Relaxed structures from a DFT study of an adlayer of NH on W(110)

They can include metastable forms and reference structures, such as a clean host or a free molecule. Learned potentials proposed many of the starting structures, and made any amorphous part.

A slab (H10N10W64), relaxed in rev-vdW-DF2 with the first 32 atoms held:
84
Lattice="10.9878 0 0 -3.6626 10.3594 0 0 0 22.5" pbc="T T F"
W 0 0 6
W 2.747 0 6
W 5.494 0 6
W 8.241 0 6
W -0.916 2.59 6
W 1.831 2.59 6
W 4.578 2.59 6
W 7.325 2.59 6
W -1.831 5.18 6
W 0.916 5.18 6
W 3.663 5.18 6
W 6.41 5.18 6
W -2.747 7.769 6
W 0 7.769 6
W 2.747 7.769 6
W 5.494 7.769 6
W 0.916 1.295 8.243
W 3.663 1.295 8.243
W 6.41 1.295 8.243
W 9.156 1.295 8.243
W 0 3.885 8.243
W 2.747 3.885 8.243
W 5.494 3.885 8.243
W 8.241 3.885 8.243
W -0.916 6.475 8.243
W 1.831 6.475 8.243
W 4.578 6.475 8.243
W 7.325 6.475 8.243
W -1.831 9.064 8.243
W 0.916 9.064 8.243
W 3.663 9.064 8.243
W 6.41 9.064 8.243
W 0.035 0.006 10.448
W 3.662 5.151 10.44
W -0.912 2.604 10.503
W 1.843 2.588 10.519
W 4.599 2.571 10.512
W 7.342 2.587 10.53
W 0.909 5.173 10.452
W 6.417 5.175 10.475
W 9.155 5.176 10.454
W 0.004 7.749 10.517
W 2.759 7.745 10.504
W -2.731 7.753 10.476
W 5.501 7.764 10.483
W -0.882 10.341 10.516
W 1.871 10.333 10.519
W 4.61 10.352 10.498
W 7.351 6.457 12.639
W 9.282 1.19 12.729
W 0.945 1.301 12.727
W 5.382 3.808 12.736
W -0.114 3.935 12.731
W 2.655 3.888 12.739
W 8.128 3.881 12.738
W 4.608 6.316 12.659
W 1.941 6.416 12.672
W -0.892 6.5 12.698
W -1.747 9.136 12.749
W 6.619 9.083 12.657
W 3.738 1.241 12.792
W 6.491 1.174 12.805
W 1.093 9.043 12.798
W 3.882 8.974 12.777
N 9.491 2.935 13.947
N 5.528 7.764 13.85
N 7.879 0.269 14.044
N 2.23 0.396 14.029
N 6.745 2.935 13.984
N 1.222 2.991 13.954
N 3.97 2.961 14.013
N 2.43 7.985 13.993
N -0.446 8.085 13.974
N 5.043 0.328 14.079
H 5.601 7.718 14.872
H 1.321 2.891 14.969
H 4.03 2.918 15.035
H 6.814 2.879 15.005
H 9.558 2.882 14.968
H 2.497 7.929 15.014
H -0.354 8.056 14.994
H 5.062 0.321 15.106
H 7.918 0.26 15.069
H 2.276 0.382 15.053

A slab (H10N10W64), relaxed in rev-vdW-DF2 with the first 32 atoms held:
84
Lattice="10.9878 0 0 -3.6626 10.3594 0 0 0 22.5" pbc="T T F"
W 0 0 6
W 2.747 0 6
W 5.494 0 6
W 8.241 0 6
W -0.916 2.59 6
W 1.831 2.59 6
W 4.578 2.59 6
W 7.325 2.59 6
W -1.831 5.18 6
W 0.916 5.18 6
W 3.663 5.18 6
W 6.41 5.18 6
W -2.747 7.769 6
W 0 7.769 6
W 2.747 7.769 6
W 5.494 7.769 6
W 0.916 1.295 8.243
W 3.663 1.295 8.243
W 6.41 1.295 8.243
W 9.156 1.295 8.243
W 0 3.885 8.243
W 2.747 3.885 8.243
W 5.494 3.885 8.243
W 8.241 3.885 8.243
W -0.916 6.475 8.243
W 1.831 6.475 8.243
W 4.578 6.475 8.243
W 7.325 6.475 8.243
W -1.831 9.064 8.243
W 0.916 9.064 8.243
W 3.663 9.064 8.243
W 6.41 9.064 8.243
W 2.761 0.014 10.449
W 4.594 2.601 10.436
W 6.405 5.161 10.436
W 8.232 7.752 10.449
W -0.876 2.559 10.525
W 1.842 2.589 10.512
W 7.361 2.564 10.486
W -1.813 5.154 10.492
W 0.935 5.164 10.524
W 3.654 5.186 10.5
W 0.022 7.754 10.494
W 2.768 7.757 10.524
W 5.498 7.76 10.512
W -3.645 10.347 10.521
W 4.621 10.332 10.525
W 1.862 10.351 10.492
W 5.583 3.822 12.602
W -1.718 8.984 12.649
W 3.786 1.26 12.66
W 6.399 1.319 12.66
W 2.864 3.788 12.744
W 8.215 3.887 12.66
W 4.708 6.397 12.744
W 7.399 6.37 12.66
W -0.927 6.472 12.665
W 0.915 9.076 12.665
W 1.039 1.198 12.815
W 9.205 1.261 12.811
W 0.029 3.859 12.808
W 1.845 6.465 12.81
W 3.696 9.045 12.808
W 6.542 8.98 12.816
N 2.608 0.136 13.964
N 7.646 0.425 14.001
N 1.399 2.904 14.021
N 9.473 3.01 14.001
N 3.25 5.472 13.988
N 0.322 5.593 14.015
N 8.067 7.855 13.964
N 5.054 8.072 14.021
N 2.159 8.191 14.015
N 10.549 0.31 14.055
H 2.671 0.08 14.986
H 7.668 0.416 15.027
H 1.468 2.89 15.045
H 9.489 2.991 15.027
H 3.31 5.429 15.011
H 0.335 5.571 15.041
H 8.141 7.814 14.986
H 5.09 8.012 15.045
H 2.184 8.187 15.041
H 10.586 0.284 15.081

A slab (H12N12W64), relaxed in rev-vdW-DF2 with the first 32 atoms held:
88
Lattice="10.9878 0 0 -3.6626 10.3594 0 0 0 22.5" pbc="T T F"
W 0 0 6
W 2.747 0 6
W 5.494 0 6
W 8.241 0 6
W -0.916 2.59 6
W 1.831 2.59 6
W 4.578 2.59 6
W 7.325 2.59 6
W -1.831 5.18 6
W 0.916 5.18 6
W 3.663 5.18 6
W 6.41 5.18 6
W -2.747 7.769 6
W 0 7.769 6
W 2.747 7.769 6
W 5.494 7.769 6
W 0.916 1.295 8.243
W 3.663 1.295 8.243
W 6.41 1.295 8.243
W 9.156 1.295 8.243
W 0 3.885 8.243
W 2.747 3.885 8.243
W 5.494 3.885 8.243
W 8.241 3.885 8.243
W -0.916 6.475 8.243
W 1.831 6.475 8.243
W 4.578 6.475 8.243
W 7.325 6.475 8.243
W -1.831 9.064 8.243
W 0.916 9.064 8.243
W 3.663 9.064 8.243
W 6.41 9.064 8.243
W 0.056 0.006 10.473
W 2.803 0.006 10.473
W 5.55 0.007 10.473
W 8.297 0.007 10.473
W 1.819 2.585 10.514
W 4.566 2.585 10.514
W 7.313 2.585 10.514
W 10.06 2.585 10.514
W 0.833 5.176 10.476
W 3.579 5.176 10.476
W 6.326 5.176 10.476
W 9.073 5.176 10.476
W -0.023 7.792 10.499
W 2.724 7.792 10.499
W 5.471 7.792 10.499
W 8.218 7.792 10.499
W -1.352 6.458 12.718
W 1.395 6.459 12.717
W 4.143 6.459 12.717
W 6.889 6.459 12.718
W -1.483 9.165 12.744
W 1.264 9.165 12.743
W 4.01 9.165 12.743
W 6.757 9.165 12.743
W 1.091 1.331 12.758
W 3.838 1.331 12.758
W 6.585 1.332 12.757
W 9.332 1.332 12.757
W -0.13 3.953 12.789
W 2.617 3.954 12.789
W 5.364 3.953 12.789
W 8.111 3.953 12.789
N -0.027 7.787 13.774
N 2.72 7.787 13.774
N 5.467 7.787 13.774
N 8.214 7.787 13.774
N -0.264 2.247 14.008
N 2.483 2.247 14.008
N 5.23 2.247 14.008
N 7.977 2.247 14.009
N -1.473 4.874 14.061
N 1.274 4.874 14.06
N 4.021 4.874 14.06
N 6.768 4.874 14.061
H -0.003 7.767 14.803
H 2.743 7.767 14.803
H 5.491 7.767 14.804
H 8.239 7.767 14.804
H -0.319 2.294 15.031
H 2.428 2.294 15.031
H 5.176 2.294 15.031
H 7.923 2.293 15.031
H -1.504 4.853 15.087
H 1.243 4.852 15.087
H 3.99 4.852 15.087
H 6.737 4.851 15.087

A slab (H12N12W64), relaxed in rev-vdW-DF2 with the first 32 atoms held:
88
Lattice="10.9878 0 0 -3.6626 10.3594 0 0 0 22.5" pbc="T T F"
W 0 0 6
W 2.747 0 6
W 5.494 0 6
W 8.241 0 6
W -0.916 2.59 6
W 1.831 2.59 6
W 4.578 2.59 6
W 7.325 2.59 6
W -1.831 5.18 6
W 0.916 5.18 6
W 3.663 5.18 6
W 6.41 5.18 6
W -2.747 7.769 6
W 0 7.769 6
W 2.747 7.769 6
W 5.494 7.769 6
W 0.916 1.295 8.243
W 3.663 1.295 8.243
W 6.41 1.295 8.243
W 9.156 1.295 8.243
W 0 3.885 8.243
W 2.747 3.885 8.243
W 5.494 3.885 8.243
W 8.241 3.885 8.243
W -0.916 6.475 8.243
W 1.831 6.475 8.243
W 4.578 6.475 8.243
W 7.325 6.475 8.243
W -1.831 9.064 8.243
W 0.916 9.064 8.243
W 3.663 9.064 8.243
W 6.41 9.064 8.243
W 0.046 0.021 10.474
W 2.802 0.013 10.477
W 5.561 0.003 10.484
W 8.298 0.006 10.471
W -0.914 2.59 10.479
W 1.823 2.582 10.518
W 4.563 2.585 10.512
W 7.318 2.585 10.488
W 0.84 5.176 10.482
W 3.587 5.168 10.489
W 6.319 5.178 10.473
W 9.082 5.175 10.474
W -0.012 7.796 10.506
W 2.736 7.769 10.493
W 5.465 7.785 10.505
W 8.221 7.795 10.504
W 6.545 1.302 12.703
W 8.143 3.974 12.708
W 1.405 6.44 12.732
W -1.342 6.467 12.711
W 4.148 6.456 12.738
W 6.886 6.457 12.722
W 1.24 9.125 12.729
W 6.807 9.134 12.717
W 1.041 1.323 12.764
W 3.823 1.309 12.763
W 9.266 1.363 12.769
W -0.126 3.927 12.792
W 2.625 3.934 12.797
W 5.41 3.904 12.798
W -1.471 9.165 12.753
W 4.001 9.164 12.757
N -0.029 7.767 13.787
N 2.712 7.785 13.8
N 5.483 7.81 13.782
N 8.221 7.779 13.767
N -0.335 2.233 14.047
N 2.465 2.214 14.012
N 5.261 2.205 14.025
N 6.814 4.834 14.037
N -1.48 4.857 14.03
N 7.895 0.434 14.081
N 4.048 4.84 14.062
N 1.277 4.854 14.068
H -0.002 7.753 14.816
H 2.717 7.765 14.831
H 5.524 7.802 14.813
H 8.226 7.773 14.797
H 5.201 2.221 15.049
H 2.415 2.262 15.035
H 7.885 0.489 15.106
H -0.331 2.292 15.071
H -1.564 4.837 15.053
H 1.234 4.826 15.094
H 4.01 4.808 15.088
H 6.831 4.82 15.063

A slab (H12N12W64), relaxed in rev-vdW-DF2 with the first 32 atoms held:
88
Lattice="10.9878 0 0 -3.6626 10.3594 0 0 0 22.5" pbc="T T F"
W 0 0 6
W 2.747 0 6
W 5.494 0 6
W 8.241 0 6
W -0.916 2.59 6
W 1.831 2.59 6
W 4.578 2.59 6
W 7.325 2.59 6
W -1.831 5.18 6
W 0.916 5.18 6
W 3.663 5.18 6
W 6.41 5.18 6
W -2.747 7.769 6
W 0 7.769 6
W 2.747 7.769 6
W 5.494 7.769 6
W 0.916 1.295 8.243
W 3.663 1.295 8.243
W 6.41 1.295 8.243
W 9.156 1.295 8.243
W 0 3.885 8.243
W 2.747 3.885 8.243
W 5.494 3.885 8.243
W 8.241 3.885 8.243
W -0.916 6.475 8.243
W 1.831 6.475 8.243
W 4.578 6.475 8.243
W 7.325 6.475 8.243
W -1.831 9.064 8.243
W 0.916 9.064 8.243
W 3.663 9.064 8.243
W 6.41 9.064 8.243
W 0.043 0.009 10.466
W 2.793 0.021 10.467
W 8.286 0.001 10.477
W 1.825 2.595 10.495
W 4.572 2.588 10.498
W 7.313 2.586 10.518
W 10.052 2.592 10.509
W 0.839 5.173 10.459
W 3.596 5.169 10.479
W 6.335 5.181 10.491
W 9.077 5.203 10.505
W -0.025 7.804 10.502
W 2.744 7.772 10.478
W 5.473 7.791 10.498
W 8.204 7.802 10.482
W 1.872 10.358 10.497
W 6.577 1.332 12.744
W 1.024 1.388 12.73
W 1.442 6.39 12.689
W 4.159 6.427 12.729
W -1.238 6.533 12.693
W 6.906 6.47 12.727
W 1.132 9.031 12.676
W 3.92 9.128 12.732
W 6.695 9.172 12.737
W -1.619 9.268 12.727
W 3.809 1.327 12.802
W 9.303 1.331 12.753
W 2.632 3.914 12.789
W 5.366 3.922 12.807
W -0.131 3.955 12.779
W 8.114 3.967 12.787
N -2.705 7.768 13.791
N 2.64 7.762 13.788
N 5.442 7.798 13.789
N 2.426 2.223 14.024
N 5.236 2.202 14.04
N -0.308 2.268 14.008
N 7.962 2.256 14.002
N -1.451 4.93 14.015
N -0.143 9.949 14.033
N 1.285 4.848 14.053
N 4.029 4.843 14.075
N 6.779 4.878 14.061
H 2.674 7.739 14.817
H -2.703 7.756 14.821
H 5.467 7.786 14.819
H -0.343 2.301 15.032
H 2.348 2.26 15.046
H 7.891 2.295 15.024
H -1.482 4.939 15.04
H 5.224 2.247 15.065
H 1.251 4.835 15.079
H 3.982 4.814 15.1
H 6.736 4.855 15.087
H -0.153 10.018 15.057

A slab (H12N12W64), relaxed in rev-vdW-DF2 with the first 32 atoms held:
88
Lattice="10.9878 0 0 -3.6626 10.3594 0 0 0 22.5" pbc="T T F"
W 0 0 6
W 2.747 0 6
W 5.494 0 6
W 8.241 0 6
W -0.916 2.59 6
W 1.831 2.59 6
W 4.578 2.59 6
W 7.325 2.59 6
W -1.831 5.18 6
W 0.916 5.18 6
W 3.663 5.18 6
W 6.41 5.18 6
W -2.747 7.769 6
W 0 7.769 6
W 2.747 7.769 6
W 5.494 7.769 6
W 0.916 1.295 8.243
W 3.663 1.295 8.243
W 6.41 1.295 8.243
W 9.156 1.295 8.243
W 0 3.885 8.243
W 2.747 3.885 8.243
W 5.494 3.885 8.243
W 8.241 3.885 8.243
W -0.916 6.475 8.243
W 1.831 6.475 8.243
W 4.578 6.475 8.243
W 7.325 6.475 8.243
W -1.831 9.064 8.243
W 0.916 9.064 8.243
W 3.663 9.064 8.243
W 6.41 9.064 8.243
W 0.867 5.161 10.442
W 0.031 0.013 10.475
W 2.797 0.041 10.459
W 1.834 2.603 10.488
W 4.571 2.601 10.505
W 7.326 2.589 10.506
W 10.07 2.582 10.478
W 3.612 5.163 10.501
W 6.333 5.187 10.499
W 9.09 5.2 10.488
W -0.014 7.785 10.504
W 2.764 7.754 10.473
W 5.484 7.765 10.515
W 8.205 7.795 10.472
W 1.884 10.348 10.509
W 4.646 10.344 10.496
W -1.172 6.562 12.62
W 6.492 1.27 12.665
W -0.168 3.91 12.726
W 8.185 3.939 12.679
W 1.492 6.363 12.676
W 1.141 8.978 12.675
W 6.778 9.126 12.739
W -1.538 9.265 12.684
W 1.009 1.349 12.754
W 3.763 1.319 12.828
W 9.23 1.31 12.837
W 2.611 3.885 12.829
W 5.419 3.857 12.842
W 4.197 6.404 12.758
W 6.984 6.426 12.752
W 3.95 9.104 12.763
N 2.648 7.742 13.814
N -2.635 7.774 13.761
N 5.486 7.788 13.82
N -0.1 9.92 14.049
N 7.76 0.402 14.063
N 10.649 0.41 14.079
N 5.258 2.146 14.062
N 2.346 2.195 14.086
N 9.462 3.023 14.055
N 1.169 4.837 14.06
N 4.052 4.79 14.095
N 6.896 4.789 14.064
H 2.65 7.714 14.843
H -2.599 7.771 14.792
H 5.495 7.789 14.852
H 10.698 0.418 15.105
H 7.73 0.464 15.087
H 5.279 2.12 15.088
H 2.316 2.24 15.111
H 9.475 3.038 15.08
H 6.893 4.731 15.088
H 4.008 4.756 15.12
H 1.129 4.859 15.085
H -0.146 9.953 15.074

A slab (H14N14W64), relaxed in rev-vdW-DF2 with the first 32 atoms held:
92
Lattice="10.9878 0 0 -3.6626 10.3594 0 0 0 22.5" pbc="T T F"
W 0 0 6
W 2.747 0 6
W 5.494 0 6
W 8.241 0 6
W -0.916 2.59 6
W 1.831 2.59 6
W 4.578 2.59 6
W 7.325 2.59 6
W -1.831 5.18 6
W 0.916 5.18 6
W 3.663 5.18 6
W 6.41 5.18 6
W -2.747 7.769 6
W 0 7.769 6
W 2.747 7.769 6
W 5.494 7.769 6
W 0.916 1.295 8.243
W 3.663 1.295 8.243
W 6.41 1.295 8.243
W 9.156 1.295 8.243
W 0 3.885 8.243
W 2.747 3.885 8.243
W 5.494 3.885 8.243
W 8.241 3.885 8.243
W -0.916 6.475 8.243
W 1.831 6.475 8.243
W 4.578 6.475 8.243
W 7.325 6.475 8.243
W -1.831 9.064 8.243
W 0.916 9.064 8.243
W 3.663 9.064 8.243
W 6.41 9.064 8.243
W 0.065 0.003 10.512
W 5.54 0.009 10.496
W 8.303 0.001 10.472
W 1.839 2.601 10.482
W 4.575 2.598 10.478
W 7.318 2.586 10.507
W 10.067 2.595 10.505
W 0.839 5.179 10.464
W 3.589 5.181 10.473
W 6.328 5.177 10.466
W 9.071 5.173 10.454
W -0.033 7.801 10.522
W 2.728 7.785 10.49
W 5.455 7.781 10.479
W 8.191 7.796 10.51
W -0.865 10.357 10.559
W 6.571 1.358 12.73
W 9.272 1.382 12.738
W -1.333 6.441 12.675
W 1.441 6.446 12.693
W 4.163 6.471 12.713
W 6.88 6.478 12.695
W 1.021 1.415 12.783
W 3.798 1.383 12.793
W 2.603 3.939 12.79
W 5.343 3.947 12.777
W -0.143 3.968 12.783
W 8.093 3.979 12.774
W 1.324 9.128 12.802
W 4.061 9.169 12.758
W 6.831 9.209 12.837
W -1.386 9.165 12.96
N 0.03 7.63 13.765
N 8.283 7.641 13.762
N 2.763 7.781 13.799
N 5.5 7.808 13.793
N -0.346 2.292 14.014
N 2.45 2.296 14.043
N 5.242 2.265 14.011
N 7.94 2.284 13.994
N -1.492 4.88 14.042
N 1.264 4.877 14.049
N 4.013 4.883 14.046
N 6.749 4.89 14.032
N -2.794 10.19 14.109
N 0.072 10.167 14.115
H 0.066 7.64 14.795
H 8.246 7.65 14.793
H 2.801 7.739 14.828
H 5.493 7.758 14.823
H -0.41 2.326 15.038
H 5.223 2.286 15.037
H 7.898 2.324 15.017
H 0.84 0.006 15.122
H 2.404 2.3 15.069
H -1.519 4.89 15.068
H 1.241 4.872 15.076
H 3.974 4.85 15.071
H 6.706 4.878 15.058
H 0.045 10.283 15.137

A slab (H14N14W64), relaxed in rev-vdW-DF2 with the first 32 atoms held:
92
Lattice="10.9878 0 0 -3.6626 10.3594 0 0 0 22.5" pbc="T T F"
W 0 0 6
W 2.747 0 6
W 5.494 0 6
W 8.241 0 6
W -0.916 2.59 6
W 1.831 2.59 6
W 4.578 2.59 6
W 7.325 2.59 6
W -1.831 5.18 6
W 0.916 5.18 6
W 3.663 5.18 6
W 6.41 5.18 6
W -2.747 7.769 6
W 0 7.769 6
W 2.747 7.769 6
W 5.494 7.769 6
W 0.916 1.295 8.243
W 3.663 1.295 8.243
W 6.41 1.295 8.243
W 9.156 1.295 8.243
W 0 3.885 8.243
W 2.747 3.885 8.243
W 5.494 3.885 8.243
W 8.241 3.885 8.243
W -0.916 6.475 8.243
W 1.831 6.475 8.243
W 4.578 6.475 8.243
W 7.325 6.475 8.243
W -1.831 9.064 8.243
W 0.916 9.064 8.243
W 3.663 9.064 8.243
W 6.41 9.064 8.243
W 0.005 0.006 10.505
W 2.745 0.001 10.501
W 5.476 0.015 10.479
W 8.247 0.032 10.462
W 1.827 2.583 10.505
W 4.55 2.609 10.504
W 7.303 2.622 10.487
W 10.06 2.598 10.484
W 0.887 5.163 10.462
W 3.624 5.203 10.517
W 6.357 5.217 10.512
W 9.119 5.19 10.487
W -0.02 7.781 10.479
W 2.73 7.782 10.458
W 5.459 7.798 10.517
W 8.213 7.789 10.504
W 6.418 1.438 12.691
W -1.048 6.418 12.691
W 1.583 6.419 12.682
W 1.001 9.005 12.658
W 3.632 9.318 12.681
W 0.893 1.31 12.785
W 3.689 1.28 12.787
W 9.136 1.39 12.771
W -0.096 3.872 12.771
W 2.647 3.901 12.784
W 5.378 4.013 12.777
W 8.134 3.96 12.76
W 7.165 6.541 12.777
W 4.354 6.635 12.778
W -1.809 9.044 12.787
W 6.36 9.152 12.784
N 2.718 7.79 13.85
N -0.418 2.238 14.039
N 2.355 2.204 14.02
N 5.102 2.26 13.988
N 7.803 2.301 13.995
N -1.4 4.825 13.995
N 1.319 4.84 14.026
N 4.054 4.939 14.012
N 6.825 4.886 14.014
N -2.262 7.385 13.988
N 5.852 7.48 14.013
N -0.265 9.899 13.991
N -3.124 9.994 14.02
N 5.032 10.093 14.026
H 2.704 7.8 14.878
H 2.288 2.243 15.044
H 5.084 2.315 15.012
H 7.716 2.338 15.016
H 1.238 4.845 15.049
H -1.464 4.895 15.015
H 3.997 4.943 15.038
H 6.771 4.924 15.038
H -2.319 7.383 15.012
H 5.828 7.534 15.038
H -0.326 9.943 15.015
H -3.184 10.045 15.044
H 5 10.167 15.049
H -0.475 2.277 15.062

A slab (H14N14W64), relaxed in rev-vdW-DF2 with the first 32 atoms held:
92
Lattice="10.9878 0 0 -3.6626 10.3594 0 0 0 22.5" pbc="T T F"
W 0 0 6
W 2.747 0 6
W 5.494 0 6
W 8.241 0 6
W -0.916 2.59 6
W 1.831 2.59 6
W 4.578 2.59 6
W 7.325 2.59 6
W -1.831 5.18 6
W 0.916 5.18 6
W 3.663 5.18 6
W 6.41 5.18 6
W -2.747 7.769 6
W 0 7.769 6
W 2.747 7.769 6
W 5.494 7.769 6
W 0.916 1.295 8.243
W 3.663 1.295 8.243
W 6.41 1.295 8.243
W 9.156 1.295 8.243
W 0 3.885 8.243
W 2.747 3.885 8.243
W 5.494 3.885 8.243
W 8.241 3.885 8.243
W -0.916 6.475 8.243
W 1.831 6.475 8.243
W 4.578 6.475 8.243
W 7.325 6.475 8.243
W -1.831 9.064 8.243
W 0.916 9.064 8.243
W 3.663 9.064 8.243
W 6.41 9.064 8.243
W 8.204 0.01 10.53
W -0.02 0.066 10.467
W 4.572 2.536 10.502
W 1.827 2.581 10.477
W 7.28 2.615 10.522
W -0.935 2.665 10.453
W 3.686 5.119 10.477
W 0.914 5.184 10.473
W 6.39 5.213 10.487
W -1.86 5.261 10.46
W 2.76 7.718 10.5
W -2.763 7.835 10.484
W -0.008 7.776 10.478
W 5.494 7.771 10.488
W -0.916 10.348 10.494
W 1.845 10.314 10.566
W 9.048 1.69 12.671
W -0.128 3.957 12.697
W 8.107 4.308 12.699
W 1.848 6.336 12.677
W 7.205 6.86 12.73
W 6.33 9.441 12.703
W 3.589 1.213 12.802
W 0.813 1.4 12.783
W 5.568 3.399 12.789
W 2.643 3.806 12.752
W 4.607 6.089 12.773
W -0.96 6.564 12.789
W 3.773 8.702 12.774
W 0.898 8.922 12.809
W -1.903 9.175 12.8
W 6.467 0.842 12.971
N 8.404 0.028 13.777
N 7.466 2.602 13.757
N 6.368 5.145 13.805
N 5.5 7.762 13.819
N -0.501 2.383 14.012
N -1.372 4.928 14.016
N 0.582 7.223 14.029
N -2.305 7.521 14.049
N -0.409 9.898 14.05
N 5.04 1.848 14.125
N 2.282 2.22 14.051
N 3.12 5.38 14.076
N 2.364 9.48 14.127
N -3.237 10.13 14.054
H 7.426 2.644 14.787
H 6.407 5.152 14.836
H 5.539 7.757 14.849
H 4.736 10.343 14.807
H -0.533 2.457 15.034
H -1.366 4.929 15.042
H 4.885 1.844 15.142
H 2.223 2.21 15.076
H 3.032 5.354 15.098
H 0.589 7.242 15.055
H -2.284 7.584 15.073
H 2.254 9.47 15.149
H -0.428 9.934 15.076
H -3.24 10.171 15.079

A slab (H14N14W64), relaxed in rev-vdW-DF2 with the first 32 atoms held:
92
Lattice="10.9878 0 0 -3.6626 10.3594 0 0 0 22.5" pbc="T T F"
W 0 0 6
W 2.747 0 6
W 5.494 0 6
W 8.241 0 6
W -0.916 2.59 6
W 1.831 2.59 6
W 4.578 2.59 6
W 7.325 2.59 6
W -1.831 5.18 6
W 0.916 5.18 6
W 3.663 5.18 6
W 6.41 5.18 6
W -2.747 7.769 6
W 0 7.769 6
W 2.747 7.769 6
W 5.494 7.769 6
W 0.916 1.295 8.243
W 3.663 1.295 8.243
W 6.41 1.295 8.243
W 9.156 1.295 8.243
W 0 3.885 8.243
W 2.747 3.885 8.243
W 5.494 3.885 8.243
W 8.241 3.885 8.243
W -0.916 6.475 8.243
W 1.831 6.475 8.243
W 4.578 6.475 8.243
W 7.325 6.475 8.243
W -1.831 9.064 8.243
W 0.916 9.064 8.243
W 3.663 9.064 8.243
W 6.41 9.064 8.243
W 8.217 0.029 10.484
W -0.022 0.074 10.46
W 4.594 2.533 10.511
W 1.83 2.587 10.498
W 7.282 2.618 10.523
W 10.043 2.668 10.469
W 3.68 5.128 10.505
W 0.904 5.178 10.477
W 6.385 5.208 10.484
W -1.853 5.253 10.46
W 2.763 7.712 10.511
W -0.001 7.767 10.498
W 5.451 7.797 10.523
W 8.211 7.848 10.469
W 1.848 10.307 10.505
W -0.927 10.358 10.477
W 9.038 1.678 12.694
W 2.694 3.732 12.724
W 8.1 4.309 12.7
W 7.207 6.857 12.694
W 0.863 8.912 12.724
W 6.269 9.489 12.7
W 6.47 0.888 12.82
W 3.627 1.139 12.787
W 0.796 1.403 12.777
W 5.503 3.46 12.849
W -0.115 4.001 12.782
W 4.639 6.068 12.82
W 1.796 6.319 12.787
W -1.035 6.583 12.777
W 3.671 8.639 12.849
W -1.947 9.18 12.782
N 7.45 2.608 13.743
N 5.619 7.787 13.743
N 6.417 5.169 13.829
N 4.585 10.349 13.829
N 2.322 2.132 14.007
N -0.52 2.369 14.035
N 1.423 4.681 14.019
N -1.433 4.952 14.045
N 0.491 7.312 14.007
N -2.351 7.548 14.035
N -0.408 9.861 14.019
N -3.264 10.131 14.045
N 5.061 1.791 14.114
N 3.23 6.971 14.114
H 7.392 2.591 14.772
H 5.561 7.77 14.772
H 8.327 0.01 14.857
H 6.496 5.189 14.857
H 2.268 2.19 15.03
H 1.406 4.684 15.045
H 0.437 7.37 15.03
H -0.426 9.864 15.045
H 4.912 1.77 15.131
H -0.534 2.409 15.06
H -1.431 4.98 15.072
H 3.081 6.949 15.131
H -2.366 7.589 15.06
H -3.263 10.16 15.072

A slab (H16N16W64), relaxed in rev-vdW-DF2 with the first 32 atoms held:
96
Lattice="10.9878 0 0 -3.6626 10.3594 0 0 0 22.5" pbc="T T F"
W 0 0 6
W 2.747 0 6
W 5.494 0 6
W 8.241 0 6
W -0.916 2.59 6
W 1.831 2.59 6
W 4.578 2.59 6
W 7.325 2.59 6
W -1.831 5.18 6
W 0.916 5.18 6
W 3.663 5.18 6
W 6.41 5.18 6
W -2.747 7.769 6
W 0 7.769 6
W 2.747 7.769 6
W 5.494 7.769 6
W 0.916 1.295 8.243
W 3.663 1.295 8.243
W 6.41 1.295 8.243
W 9.156 1.295 8.243
W 0 3.885 8.243
W 2.747 3.885 8.243
W 5.494 3.885 8.243
W 8.241 3.885 8.243
W -0.916 6.475 8.243
W 1.831 6.475 8.243
W 4.578 6.475 8.243
W 7.325 6.475 8.243
W -1.831 9.064 8.243
W 0.916 9.064 8.243
W 3.663 9.064 8.243
W 6.41 9.064 8.243
W 8.207 0.039 10.496
W -0.022 0.071 10.453
W 4.597 2.546 10.549
W 1.824 2.577 10.477
W 7.291 2.629 10.497
W -0.938 2.661 10.453
W 3.681 5.136 10.549
W 0.908 5.167 10.477
W 6.375 5.219 10.496
W -1.853 5.251 10.453
W 2.765 7.726 10.548
W -2.769 7.84 10.453
W -0.008 7.757 10.477
W 5.459 7.809 10.497
W -0.924 10.347 10.477
W 1.85 10.315 10.549
W 9.045 1.656 12.664
W 8.129 4.245 12.664
W 7.214 6.836 12.664
W 6.298 9.425 12.664
W 3.576 1.146 12.775
W 0.797 1.404 12.771
W 2.661 3.736 12.776
W -0.119 3.994 12.771
W 1.745 6.326 12.775
W -1.034 6.583 12.771
W 0.83 8.916 12.776
W -1.95 9.174 12.771
W 6.494 0.781 12.952
W 5.579 3.371 12.952
W 4.663 5.961 12.952
W 3.747 8.551 12.952
N 7.465 2.551 13.789
N 6.549 5.141 13.789
N 5.634 7.731 13.789
N 4.718 10.321 13.789
N 2.282 2.103 14.028
N -0.529 2.353 14.019
N 1.366 4.693 14.028
N -1.445 4.942 14.018
N 0.451 7.282 14.028
N -2.361 7.533 14.019
N -0.465 9.873 14.028
N -3.276 10.123 14.018
N 5.045 1.718 14.099
N 4.129 4.308 14.1
N 3.213 6.898 14.099
N 2.298 9.488 14.099
H 7.508 2.562 14.821
H 6.591 5.152 14.821
H 5.676 7.742 14.821
H 4.761 10.331 14.821
H -0.546 2.393 15.044
H -1.462 4.982 15.044
H -2.377 7.573 15.044
H -3.293 10.162 15.044
H 4.903 1.701 15.118
H 2.263 2.141 15.055
H 3.987 4.29 15.119
H 1.347 4.731 15.054
H 3.072 6.881 15.118
H 0.432 7.321 15.055
H 2.156 9.471 15.119
H -0.484 9.91 15.055
